Relaxed structures: I41/amd YSi2(001) on Fm-3m CaS(100)

1 cell of YSi2(001) on 1 of CaS(100), with [100] along [011]; the film is strained by +1.7% and +1.7% in the plane and −2.5% along its normal. The learned potential PET-MAD placed the film on the substrate, for up to three pairs of terminations. DFT then relaxed up to 6 Å on each side of the interface, with the rest of the substrate held and the rest of the film rigid, and the same atoms of each slab alone.

The interface (7 Ca, 7 S, 8 Si and 4 Y atoms), relaxed in r2SCAN+rVV10:
26
Lattice="4.0193 0 0 0 4.0193 0 0 0 46.08" pbc="T T F"
S 2.013 2.008 6.821
Ca 0.003 4.017 6.902
Ca 2.012 2.009 9.661
S 0.001 4.019 9.695
Ca 0 0 12.518
S 2.01 2.01 12.518
S 0 0 15.36
Ca 2.01 2.01 15.36
Ca 0 0 18.202
S 2.01 2.01 18.202
S 0 0.002 21.019
Ca 2.01 2.012 21.052
Ca 0.001 0.004 23.812
S 2.01 2.014 23.914
Si 4.016 0.005 26.635
Y 2.005 2.014 26.861
Si 0.019 0.011 28.878
Si 2.031 0.028 30.064
Y 0.024 2.035 31.262
Si 2.031 0.025 32.319
Si 2.037 2.036 33.511
Y 0.026 0.025 34.626
Si 2.032 2.034 35.805
Si 0.021 2.035 37.014
Y 2.028 0.023 38.217
Si 0.015 2.03 39.292

The strained slab of I41/amd YSi2(001) alone (8 Si and 4 Y atoms), relaxed in r2SCAN+rVV10:
12
Lattice="4.0193 0 0 0 4.0193 0 0 0 25.92" pbc="T T F"
Si 0.022 0.028 6.599
Y 2.031 2.038 7.682
Si 0.022 0.028 8.859
Si 2.032 0.03 10.098
Y 0.023 2.04 11.29
Si 2.032 0.03 12.361
Si 2.038 2.041 13.553
Y 0.026 0.03 14.667
Si 2.033 2.039 15.846
Si 0.021 2.04 17.056
Y 2.029 0.028 18.258
Si 0.016 2.035 19.334
